Relaxed structures from a DFT study of S on O's site in HfZrO4 (P21)

They can include metastable forms and reference structures, such as a clean host or a free molecule. Learned potentials proposed many of the starting structures, and made any amorphous part.

A periodic cell (Hf16O63SZr16, charge -1, atomic moments summing to 0.7 μB), relaxed in r2SCAN:
96
Lattice="-0.0046 0 10.5321 10.0993 0 5.2652 -0.0023 10.1551 5.266" pbc="T T T"
O 2.167 0.547 1.871
Zr 1.27 2.393 2.285
Zr 3.893 0.014 2.83
O 3.022 3.167 3.26
O 0.139 1.11 3.789
O 5.267 1.269 3.875
O 0.162 6.414 3.879
S 0.403 3.701 4.092
O 7.895 0.743 4.54
O 2.827 0.777 4.543
O 2.869 5.856 4.57
Hf 3.851 2.572 5.085
Hf 1.145 0.012 5.397
Hf 6.217 0.022 5.428
Hf 1.245 5.294 5.605
O 2.147 8.263 5.926
O 7.258 3.291 5.952
O 2.321 3.426 6.065
O 9.903 1.23 6.384
O 4.839 1.29 6.452
O 4.829 6.369 6.469
O 4.906 3.838 6.673
O 2.163 0.747 7.141
O 7.199 0.726 7.163
O 7.167 5.794 7.192
O 2.178 5.872 7.314
Zr 1.193 2.591 7.72
Zr 6.235 2.557 7.707
Zr 6.217 7.624 7.733
Zr 1.161 7.688 7.786
Zr 3.848 0.039 8.04
Zr 8.902 5.086 8.04
Zr 3.887 5.076 8.08
O 2.92 3.248 8.622
O 7.904 3.232 8.617
O 2.886 8.362 8.636
O 7.916 8.366 8.598
O 0.192 1.276 9.085
O 5.237 1.277 9.131
O 5.216 6.359 9.135
O 0.192 6.342 9.164
O 0.213 3.812 9.322
O 5.265 3.828 9.327
O 0.171 8.839 9.34
O 5.245 8.892 9.324
O 2.859 0.744 9.817
O 7.841 0.661 9.799
O 7.863 5.876 9.809
O 2.864 5.816 9.867
Hf 3.914 2.558 10.345
Hf 8.896 7.633 10.341
Hf 8.753 2.398 10.393
Hf 3.854 7.623 10.369
Hf 1.154 5.086 10.703
Hf 6.213 5.117 10.703
O 2.237 3.299 11.186
O 7.218 3.317 11.248
O 2.179 8.368 11.224
O 7.236 8.381 11.238
O 4.841 1.29 11.749
O 9.917 1.295 11.705
O 4.847 6.374 11.737
O 9.854 6.42 11.798
O 4.876 3.841 11.91
O 4.846 8.906 11.921
O 9.913 8.898 11.906
O 9.959 3.876 12.014
O 7.23 0.773 12.392
O 2.14 5.801 12.462
O 7.191 5.793 12.455
Zr 6.207 2.58 13.016
Zr 1.161 7.64 12.995
Zr 6.204 7.626 12.992
Zr 8.904 0.035 13.318
Zr 3.835 5.056 13.33
Zr 8.914 5.102 13.338
Zr 8.891 10.122 13.278
O 7.94 3.252 13.864
O 7.936 8.279 13.863
O 2.863 8.369 13.868
O 5.238 6.349 14.402
O 5.263 3.82 14.603
O 0.162 8.905 14.561
O 5.231 8.896 14.574
O 7.9 5.812 15.12
Hf 8.933 2.555 15.61
Hf 3.871 7.628 15.609
Hf 8.898 7.611 15.635
Hf 1.169 10.115 15.905
Hf 6.205 5.093 15.967
Hf 6.161 10.146 15.971
O 7.213 8.357 16.494
O 9.884 6.364 17.017
O 9.899 3.803 17.108
O 4.837 8.9 17.186
O 9.891 8.907 17.185

A periodic cell (Hf16O63SZr16, charge +1, atomic moments summing to 0.8 μB), relaxed in r2SCAN:
96
Lattice="-0.0046 0 10.5321 10.0993 0 5.2652 -0.0023 10.1551 5.266" pbc="T T T"
O 2.177 0.548 1.855
Zr 1.293 2.381 2.292
Zr 3.889 0.017 2.831
O 3.007 3.148 3.243
O 0.114 1.119 3.762
O 5.263 1.28 3.867
O 0.169 6.353 3.904
S 0.448 3.573 4.284
O 7.883 0.749 4.514
O 2.824 0.785 4.533
O 2.881 5.823 4.568
Hf 3.895 2.558 5.067
Hf 1.163 0.01 5.405
Hf 6.222 0.017 5.428
Hf 1.234 5.365 5.629
O 2.213 3.382 5.928
O 2.14 8.229 5.928
O 7.268 3.329 5.987
O 9.961 1.242 6.348
O 4.861 1.296 6.452
O 4.852 6.37 6.479
O 4.855 3.828 6.653
O 2.172 0.749 7.139
O 7.234 0.777 7.129
O 7.176 5.788 7.219
O 2.206 5.878 7.312
Zr 6.236 2.57 7.7
Zr 6.209 7.641 7.744
Zr 1.175 2.576 7.771
Zr 1.16 7.696 7.811
Zr 3.846 0.028 8.031
Zr 3.909 5.104 8.1
Zr 8.864 5.109 8.052
O 2.913 3.267 8.579
O 2.891 8.359 8.643
O 7.908 8.361 8.603
O 7.968 3.221 8.653
O 0.176 1.26 9.071
O 5.234 1.283 9.116
O 0.203 6.342 9.183
O 5.233 6.377 9.158
O 5.28 3.831 9.314
O 0.177 8.85 9.342
O 5.24 8.904 9.325
O 0.179 3.794 9.425
O 7.801 0.581 9.745
O 2.857 0.758 9.805
O 7.883 5.858 9.827
O 2.869 5.807 9.883
Hf 3.919 2.553 10.33
Hf 8.634 2.25 10.437
Hf 3.858 7.629 10.384
Hf 8.896 7.638 10.356
Hf 1.161 5.087 10.729
Hf 6.212 5.127 10.716
O 2.231 3.269 11.183
O 2.181 8.371 11.241
O 7.218 3.344 11.255
O 7.253 8.402 11.252
O 4.838 1.288 11.748
O 9.933 1.306 11.706
O 4.84 6.373 11.754
O 9.845 6.458 11.825
O 4.866 3.838 11.905
O 4.856 8.906 11.921
O 9.934 8.91 11.899
O 10.054 3.961 12.118
O 7.29 0.845 12.304
O 2.142 5.795 12.477
O 7.189 5.792 12.462
Zr 6.211 2.592 13.008
Zr 1.157 7.629 12.997
Zr 6.213 7.623 13.002
Zr 8.891 10.095 13.243
Zr 8.902 0.024 13.307
Zr 3.847 5.076 13.317
Zr 8.906 5.114 13.375
O 7.933 3.255 13.878
O 7.952 8.257 13.857
O 2.853 8.361 13.881
O 5.224 6.353 14.398
O 5.26 3.829 14.598
O 0.158 8.877 14.559
O 5.224 8.887 14.574
O 7.888 5.829 15.148
Hf 8.906 2.533 15.633
Hf 3.867 7.613 15.61
Hf 8.9 7.623 15.646
Hf 1.187 10.092 15.879
Hf 6.198 5.106 15.961
Hf 6.12 10.121 15.968
O 7.21 8.367 16.513
O 9.867 6.352 17.034
O 4.825 8.899 17.196
O 9.895 8.908 17.184
O 9.943 3.788 17.274

A periodic cell (Hf16O63SZr16, charge +3, atomic moments summing to 0.8 μB), relaxed in r2SCAN:
96
Lattice="-0.0046 0 10.5321 10.0993 0 5.2652 -0.0023 10.1551 5.266" pbc="T T T"
O 2.177 0.535 1.845
Zr 1.382 2.41 2.212
Zr 3.888 0 2.82
O 3.061 3.119 3.214
O 0.196 1.228 3.844
O 5.275 1.288 3.859
O 0.163 6.234 3.915
O 2.872 0.745 4.545
S 0.689 3.225 4.514
O 2.857 5.76 4.587
Hf 3.99 2.505 5.012
O 1.926 3.157 5.595
Hf 1.156 5.418 5.638
O 2.108 8.198 5.925
O 7.306 3.396 6.053
O 9.976 1.259 6.372
O 4.903 1.296 6.453
O 4.842 6.368 6.484
O 4.795 3.81 6.599
O 0.057 4.018 6.913
O 7.28 0.828 7.094
O 2.205 0.793 7.153
O 7.151 5.801 7.215
O 2.194 5.88 7.26
Zr 6.247 2.583 7.702
Zr 6.192 7.641 7.748
Zr 1.152 7.717 7.822
Zr 1.137 2.538 7.874
Zr 3.856 0.012 8.04
Zr 8.803 5.085 8.033
Zr 3.894 5.123 8.094
O 2.906 3.276 8.508
O 2.889 8.353 8.641
O 7.886 8.382 8.606
O 8.073 3.2 8.739
O 0.164 1.219 9.107
O 5.251 1.275 9.103
O 0.196 6.37 9.189
O 5.22 6.381 9.162
O 5.301 3.832 9.275
O 0.185 8.944 9.332
O 5.236 8.909 9.32
O 0.139 3.781 9.499
O 7.8 0.556 9.709
O 2.849 0.773 9.8
O 7.866 5.871 9.814
O 2.854 5.814 9.861
Hf 3.944 2.547 10.296
Hf 3.859 7.624 10.382
Hf 8.858 7.634 10.354
Hf 8.546 2.163 10.557
Hf 1.152 5.106 10.74
Hf 6.199 5.149 10.718
Hf 1.226 10.138 10.743
Hf 6.219 10.151 10.696
O 2.261 3.284 11.133
O 7.233 3.415 11.287
O 2.188 8.363 11.271
O 7.25 8.413 11.26
O 4.865 1.29 11.739
O 9.959 1.305 11.762
O 4.833 6.382 11.762
O 9.812 6.485 11.833
O 4.858 3.846 11.876
O 4.867 8.909 11.928
O 9.92 8.928 11.903
O 7.381 0.958 12.196
O 2.148 5.793 12.475
O 7.185 5.812 12.465
Zr 6.209 2.627 12.984
Zr 1.148 7.592 13.011
Zr 6.219 7.621 13.02
Zr 8.893 10.131 13.223
Zr 8.896 -0.001 13.308
Zr 3.854 5.085 13.306
Zr 8.885 5.124 13.4
O 7.962 8.3 13.842
O 7.94 3.264 13.891
O 2.833 8.361 13.896
O 5.196 6.351 14.403
O 5.299 3.827 14.574
O 0.146 8.829 14.561
O 5.208 8.873 14.58
O 7.857 0.761 15.016
O 7.861 5.884 15.134
Hf 3.84 7.587 15.612
Hf 8.903 7.659 15.64
Hf 8.863 2.502 15.653
Hf 1.185 10.065 15.88
Hf 6.184 5.129 15.956
Hf 6.107 10.093 15.954
O 7.224 8.4 16.536
O 9.845 6.358 17.032
O 4.817 8.892 17.186
O 9.912 8.904 17.193
O 10.034 3.812 17.406

A periodic cell (Hf16O63SZr16, charge +6), relaxed in r2SCAN:
96
Lattice="-0.0046 0 10.5321 10.0993 0 5.2652 -0.0023 10.1551 5.266" pbc="T T T"
O 2.135 0.525 1.849
Zr 1.166 2.316 1.925
O 2.587 3.237 3.438
O 5.281 1.264 3.85
O 0.1 6.22 3.93
O 0.51 2.288 4.1
O 2.882 0.765 4.542
S 1.483 3.385 4.495
O 2.828 5.756 4.588
Hf 4.163 2.379 5.163
Hf 1.095 5.518 5.652
O 2.227 3.053 5.777
O 2.078 8.084 5.922
O 7.255 3.361 5.997
O 9.915 1.193 6.268
O 4.963 1.215 6.503
O 4.81 6.33 6.494
O 4.856 3.765 6.66
O 7.289 0.899 7.048
O 2.234 0.733 7.197
O 7.138 5.816 7.183
O 2.099 5.816 7.323
Zr 6.168 7.631 7.75
Zr 1.118 2.516 7.797
Zr 6.321 2.593 7.77
Zr 1.15 7.75 7.862
Zr 8.774 5.108 8.008
Zr 3.853 5.075 8.096
Zr 3.885 10.137 8.072
O 2.885 3.206 8.517
O 2.87 8.38 8.665
O 7.82 8.435 8.682
O 8.084 3.292 8.765
O 0.17 1.211 9.039
O 5.283 1.268 9.12
O 5.179 6.365 9.153
O 0.177 6.458 9.224
O 0.152 3.824 9.313
O 5.253 3.821 9.312
O 5.236 8.89 9.32
O 0.133 9.16 9.288
O 7.928 0.67 9.64
O 2.886 0.697 9.835
O 7.78 5.937 9.798
O 2.839 5.802 9.867
Hf 3.939 2.503 10.286
Hf 8.831 7.631 10.327
Hf 3.873 7.602 10.36
Hf 8.591 2.291 10.611
Hf 1.123 5.122 10.684
Hf 6.158 5.135 10.699
Hf 6.27 10.127 10.669
Hf 1.319 10.042 10.81
O 2.219 3.256 11.119
O 7.125 3.409 11.259
O 2.196 8.29 11.29
O 7.419 8.584 11.462
O 10.012 1.232 11.667
O 4.883 1.263 11.746
O 10.026 3.888 11.756
O 4.793 6.361 11.782
O 4.726 3.802 11.946
O 9.728 6.495 11.887
O 4.891 8.863 11.906
O 9.989 8.906 11.882
O 7.433 1.028 12.148
O 2.093 5.716 12.481
O 7.13 5.805 12.457
Zr 6.172 2.623 12.964
Zr 1.162 7.539 13.037
Zr 6.146 7.578 13.032
Zr 8.643 9.838 13.092
Zr 3.85 5.163 13.303
Zr 3.891 10.125 13.346
Zr 8.845 5.168 13.394
O 7.901 3.317 13.841
O 7.894 8.188 13.949
O 2.858 8.319 13.909
O 5.188 6.343 14.428
O 0.129 8.79 14.537
O 5.145 3.8 14.559
O 5.254 8.867 14.59
O 7.844 0.8 14.95
O 7.873 5.83 15.133
Hf 8.815 2.54 15.553
Hf 3.866 7.584 15.643
Hf 8.924 7.671 15.7
Hf 1.206 9.967 15.82
Hf 6.193 10.13 15.941
Hf 6.166 5.089 15.96
O 7.278 8.468 16.599
O 9.84 6.341 17.045
O 9.907 3.789 17.232
O 4.826 8.881 17.172
O 9.951 8.85 17.212
Zr 8.887 10.14 18.524

A periodic cell (Hf16O63SZr16, charge +5, atomic moments summing to 0.8 μB), relaxed in r2SCAN:
96
Lattice="-0.0046 0 10.5321 10.0993 0 5.2652 -0.0023 10.1551 5.266" pbc="T T T"
O 2.179 0.589 1.8
Zr 1.296 2.386 2.343
O 2.783 3.306 3.458
O 0.148 6.17 3.792
O 5.223 1.3 3.857
O 0.108 1.423 3.917
O 2.805 0.806 4.488
Hf 3.996 2.525 5.017
S 0.999 3.732 5.291
Hf 1.164 0.048 5.429
Hf 6.191 0.026 5.423
Hf 1.404 6.283 5.389
O 2.16 8.09 5.902
O 2.088 2.999 6.09
O 7.321 3.388 6.054
O 9.912 1.252 6.427
O 4.851 1.29 6.472
O 4.854 6.365 6.459
O 4.828 3.808 6.593
O 7.222 0.786 7.13
O 7.171 5.835 7.142
O 2.21 0.556 7.151
O 2.094 5.776 7.218
Zr 6.244 2.574 7.733
Zr 6.163 7.624 7.734
Zr 8.904 0.011 7.982
Zr 3.835 5.122 8.048
Zr 8.783 5.052 7.973
Zr 1.117 7.675 7.965
Zr 3.871 10.153 8.083
Zr 1.406 2.153 8.155
O 2.954 3.305 8.608
O 2.89 8.348 8.592
O 7.854 8.386 8.598
O 8.05 3.209 8.738
O 5.185 6.371 9.12
O 0.076 1.078 9.227
O 5.201 1.269 9.153
O 0.171 6.338 9.197
O 0.201 3.721 9.345
O 5.293 3.83 9.278
O 5.22 8.916 9.301
O 0.158 8.962 9.365
O 2.634 0.947 9.646
O 7.808 0.528 9.718
O 7.816 5.867 9.744
O 2.818 5.83 9.819
Hf 3.943 2.582 10.345
Hf 8.739 7.571 10.327
Hf 3.856 7.609 10.359
Hf 8.57 2.141 10.545
Hf 1.168 5.05 10.727
Hf 6.185 5.11 10.675
O 2.25 3.267 11.237
O 7.165 3.344 11.242
O 2.156 8.36 11.183
O 7.252 8.458 11.24
O 9.866 3.808 11.469
O 4.853 6.365 11.724
O 4.84 1.277 11.761
O 9.798 6.456 11.815
O 9.982 1.31 11.856
O 4.827 3.82 11.91
O 4.859 8.882 11.896
O 9.994 8.92 11.986
O 7.38 0.937 12.195
O 2.172 5.837 12.428
O 7.22 5.801 12.396
Zr 1.153 7.635 12.869
Zr 6.223 2.614 12.985
Zr 6.279 7.618 12.963
Zr 3.869 5.117 13.265
Zr 3.931 10.103 13.289
Zr 8.879 5.138 13.385
O 7.965 3.292 13.841
O 7.999 8.261 13.818
O 2.874 8.32 13.919
O 5.299 6.373 14.373
O 5.272 3.822 14.535
O 5.304 8.911 14.518
O 0.164 8.694 14.618
O 7.784 0.825 14.996
O 3.061 5.778 15.087
O 7.885 5.823 15.063
Hf 8.866 2.517 15.624
Hf 4.065 7.636 15.551
Hf 8.865 7.651 15.647
Hf 6.189 5.097 15.946
Hf 1.093 10.042 15.941
Hf 6.128 10.135 15.971
O 7.187 8.385 16.515
O 9.862 6.343 16.978
O 4.803 8.902 17.136
O 9.862 8.909 17.177
O 10.027 3.788 17.365
Zr 8.839 10.122 18.575

A periodic cell (Hf16O63SZr16, charge +2), relaxed in r2SCAN:
96
Lattice="-0.0046 0 10.5321 10.0993 0 5.2652 -0.0023 10.1551 5.266" pbc="T T T"
Zr 1.08 2.792 2.494
S 2.066 0.503 2.65
O 2.863 3.273 3.382
O 5.256 1.299 3.948
O 0.109 1.372 3.922
O 0.176 6.38 3.874
O 0.148 3.894 4.053
O 2.679 0.577 4.248
O 2.836 5.832 4.543
O 7.937 0.693 4.593
Hf 3.912 2.633 5.117
Hf 1.167 5.12 5.443
Hf 6.249 0.019 5.502
O 7.198 3.23 5.924
O 2.178 3.274 5.946
O 2.186 8.4 5.929
O 4.85 6.315 6.436
O 4.792 1.268 6.453
O 10.039 1.309 6.454
O 4.835 3.809 6.633
O 2.158 0.73 7.083
O 7.189 5.725 7.148
O 7.221 0.741 7.201
O 2.151 5.809 7.17
Zr 1.154 2.566 7.714
Zr 6.213 2.572 7.737
Zr 6.3 7.511 7.703
Zr 1.229 7.681 7.72
Zr 4.337 10.017 8.034
Zr 3.847 0.004 8.056
Zr 8.933 0.031 8.059
Zr 3.847 5.101 8.059
Zr 8.897 5.141 8.073
O 3.056 8.191 8.544
O 2.861 3.243 8.605
O 7.92 3.275 8.602
O 7.964 8.258 8.575
O 0.151 1.255 9.076
O 5.192 1.264 9.111
O 5.236 6.321 9.124
O 0.196 6.364 9.103
O 0.179 3.808 9.305
O 5.22 3.802 9.312
O 0.177 8.903 9.318
O 5.37 8.844 9.359
O 7.888 0.756 9.838
O 2.848 5.791 9.843
O 7.868 5.82 9.824
O 2.783 0.742 9.897
Hf 3.834 2.547 10.358
Hf 8.889 2.583 10.36
Hf 3.861 7.595 10.354
Hf 8.889 7.606 10.373
Hf 1.137 5.097 10.655
Hf 6.182 5.074 10.691
Hf 1.015 10.136 10.787
O 7.199 3.261 11.235
O 2.176 8.361 11.201
O 7.235 8.359 11.245
O 2.157 3.276 11.259
O 4.834 1.245 11.712
O 4.83 6.344 11.728
O 9.903 6.377 11.739
O 9.797 1.282 11.768
O 4.822 3.799 11.917
O 9.9 3.828 11.905
O 4.852 8.899 11.932
O 9.88 8.911 11.876
O 7.192 5.777 12.435
O 7.063 0.63 12.511
O 2.095 5.744 12.453
Zr 6.216 2.576 12.979
Zr 1.17 7.599 12.969
Zr 6.224 7.618 12.99
Zr 8.829 0.001 13.308
Zr 3.839 5.092 13.306
Zr 8.915 5.103 13.305
O 7.929 3.229 13.859
O 2.851 8.342 13.862
O 7.925 8.366 13.856
O 5.213 6.347 14.375
O 0.142 8.879 14.527
O 5.223 3.829 14.561
O 5.213 8.886 14.571
O 7.891 5.82 15.063
Hf 8.907 2.541 15.608
Hf 3.861 7.592 15.603
Hf 8.911 7.605 15.582
Hf 1.045 10.09 15.8
Hf 6.215 5.071 15.922
Hf 6.233 10.137 15.896
O 7.28 8.347 16.475
O 9.883 6.379 16.981
O 9.805 3.874 17.142
O 4.959 8.793 17.129
O 9.894 8.898 17.183

A periodic cell (Hf32O127SZr32), relaxed in r2SCAN:
192
Lattice="10.1016 -10.1551 -0.0009 -10.1016 -10.1551 0.0009 -10.097 0 -10.5312" pbc="T T T"
Hf -13.98 -15.233 -10.381
Hf -8.937 -15.207 -10.375
Hf -13.963 -10.154 -10.368
Hf -8.925 -10.139 -10.361
Hf -3.87 -10.149 -10.362
Hf -13.989 -5.069 -10.356
Hf -8.923 -5.049 -10.355
O -7.971 -1.918 -9.956
O -2.89 -11.982 -9.858
O -7.917 -17.021 -9.811
O -12.931 -11.951 -9.84
O -7.896 -11.945 -9.837
O -12.951 -6.874 -9.832
O -7.897 -6.863 -9.837
O -2.867 -6.882 -9.848
O -0.222 -8.824 -9.378
O -5.255 -13.956 -9.327
O -10.293 -13.923 -9.336
O -15.338 -8.889 -9.293
O -10.297 -8.863 -9.331
O -5.241 -8.876 -9.329
O -10.292 -3.785 -9.326
O -5.234 -3.811 -9.349
O -10.334 -16.431 -9.153
O -0.276 -11.412 -9.233
O -5.24 -16.498 -9.127
O -15.286 -11.448 -9.123
O -10.273 -11.397 -9.137
O -5.234 -11.414 -9.126
O -10.281 -6.324 -9.134
O -5.228 -6.34 -9.126
O -12.992 -14.536 -8.627
O -7.963 -14.535 -8.603
O -2.89 -14.526 -8.61
O -13.004 -9.455 -8.591
O -2.88 -9.45 -8.613
O -7.942 -9.436 -8.612
O -7.941 -4.361 -8.606
S -8.107 -19.915 -8.375
Zr -13.923 -12.735 -8.071
Zr -8.913 -12.666 -8.069
Zr -3.854 -12.673 -8.066
Zr -13.941 -7.57 -8.07
Zr -8.912 -7.587 -8.071
Zr -3.86 -7.605 -8.061
Zr -8.869 -2.439 -8.113
Zr -8.996 -17.606 -8.033
Zr -1.141 -10.111 -7.756
Zr -11.293 -15.178 -7.717
Zr -6.237 -15.214 -7.73
Zr -11.271 -10.13 -7.734
Zr -6.228 -10.136 -7.739
Zr -6.238 -5.057 -7.734
Zr -11.251 -5.023 -7.737
Zr -16.022 -10.217 -7.619
O -7.232 -17.05 -7.164
O -12.227 -12.001 -7.205
O -7.198 -11.982 -7.198
O -2.141 -11.961 -7.209
O -12.242 -6.893 -7.192
O -7.201 -6.908 -7.193
O -2.158 -6.881 -7.188
O -7.073 -1.976 -7.204
O -4.865 -13.951 -6.676
O -9.913 -13.929 -6.665
O -9.905 -8.858 -6.677
O -4.866 -8.877 -6.67
O -9.882 -3.754 -6.681
O -4.846 -3.825 -6.668
O -14.848 -8.851 -6.585
O 0.147 -8.788 -6.62
O -4.86 -16.485 -6.477
O -9.933 -16.436 -6.457
O -9.891 -11.396 -6.481
O -4.846 -11.411 -6.468
O 0.204 -11.378 -6.477
O -9.898 -6.313 -6.472
O -4.85 -6.348 -6.462
O -14.851 -11.459 -6.414
O -7.249 -14.478 -5.966
O -2.186 -14.467 -5.977
O -7.243 -9.407 -5.967
O -2.204 -9.396 -5.974
O -2.21 -4.311 -5.964
O 2.977 -9.454 -5.863
O -12.257 -9.431 -5.946
O -7.217 -4.383 -5.932
Hf -1.153 -12.662 -5.457
Hf -6.22 -17.764 -5.418
Hf -11.262 -12.668 -5.44
Hf -6.214 -12.679 -5.443
Hf -11.267 -7.596 -5.443
Hf -6.221 -7.606 -5.438
Hf -1.185 -7.6 -5.418
Hf -6.222 -2.567 -5.422
Hf -8.919 -15.212 -5.089
Hf -3.866 -15.217 -5.113
Hf -8.922 -10.136 -5.108
Hf -3.869 -10.142 -5.103
Hf 1.205 -10.123 -5.099
Hf -8.928 -5.053 -5.103
Hf -3.88 -5.08 -5.092
Hf -13.934 -10.129 -5.037
O -2.85 -17.022 -4.578
O 2.202 -11.954 -4.585
O -7.897 -11.946 -4.581
O -2.838 -11.939 -4.575
O -7.904 -6.873 -4.565
O -2.867 -6.871 -4.554
O 2.198 -6.872 -4.565
O -2.815 -1.771 -4.535
O -5.24 -13.949 -4.079
O -0.196 -13.937 -4.074
O -10.293 -8.868 -4.082
O -5.246 -8.875 -4.063
O -0.195 -8.866 -4.053
O -5.237 -3.812 -4.054
O -0.194 -3.795 -4.074
O 4.865 -8.859 -4.02
O -5.229 -16.481 -3.875
O -0.183 -16.481 -3.874
O -10.275 -11.413 -3.893
O -5.227 -11.412 -3.867
O -0.164 -11.397 -3.877
O 4.881 -11.413 -3.855
O -5.242 -6.343 -3.851
O -0.179 -6.333 -3.861
O -2.892 -14.516 -3.356
O -2.892 -19.564 -3.333
O -7.942 -14.523 -3.348
O 2.155 -14.518 -3.338
O 2.144 -9.451 -3.321
O -7.945 -9.442 -3.345
O -2.896 -9.44 -3.339
O -2.889 -4.368 -3.343
Zr -3.886 -17.732 -2.793
Zr -8.916 -12.69 -2.826
Zr -3.862 -12.674 -2.811
Zr 1.187 -12.667 -2.808
Zr -8.916 -7.59 -2.82
Zr -3.878 -7.605 -2.787
Zr 1.182 -7.6 -2.789
Zr -3.877 -2.535 -2.792
Zr -6.232 -15.22 -2.477
Zr -1.183 -15.206 -2.479
Zr -11.31 -10.158 -2.513
Zr -6.234 -10.145 -2.472
Zr -1.176 -10.133 -2.477
Zr 3.873 -10.134 -2.461
Zr -6.242 -5.07 -2.458
Zr -1.184 -5.07 -2.467
O -7.205 -11.984 -1.951
O -2.167 -17.036 -1.94
O -2.152 -11.975 -1.936
O 2.897 -11.985 -1.93
O -7.216 -6.908 -1.906
O -2.158 -6.91 -1.923
O 2.905 -6.914 -1.933
O -2.183 -1.826 -1.925
O -9.959 -8.883 -1.461
O -4.867 -13.956 -1.421
O 0.183 -13.949 -1.411
O -4.888 -8.882 -1.384
O 0.179 -8.872 -1.395
O 5.241 -8.872 -1.392
O -4.874 -3.806 -1.396
O 0.179 -3.811 -1.41
O -9.948 -11.459 -1.293
O -4.86 -16.49 -1.208
O 0.198 -16.494 -1.21
O -4.86 -11.417 -1.198
O 0.201 -11.406 -1.21
O 5.237 -11.411 -1.199
O -4.868 -6.347 -1.184
O 0.201 -6.336 -1.197
O -2.202 -14.481 -0.708
O 2.844 -14.483 -0.696
O -7.292 -9.41 -0.704
O -2.201 -9.406 -0.698
O 2.853 -9.405 -0.696
O 7.9 -9.419 -0.718
O -2.21 -4.353 -0.7
O 2.865 -4.36 -0.717
Hf -1.203 -17.749 -0.193
Hf -6.232 -12.713 -0.186
Hf -1.164 -12.676 -0.183
Hf 3.879 -12.681 -0.168
Hf -1.167 -7.599 -0.171
Hf 3.877 -7.608 -0.165
Hf -1.201 -2.552 -0.176
Hf -6.246 -7.622 -0.149
Hf -9.04 -10.174 -0.02
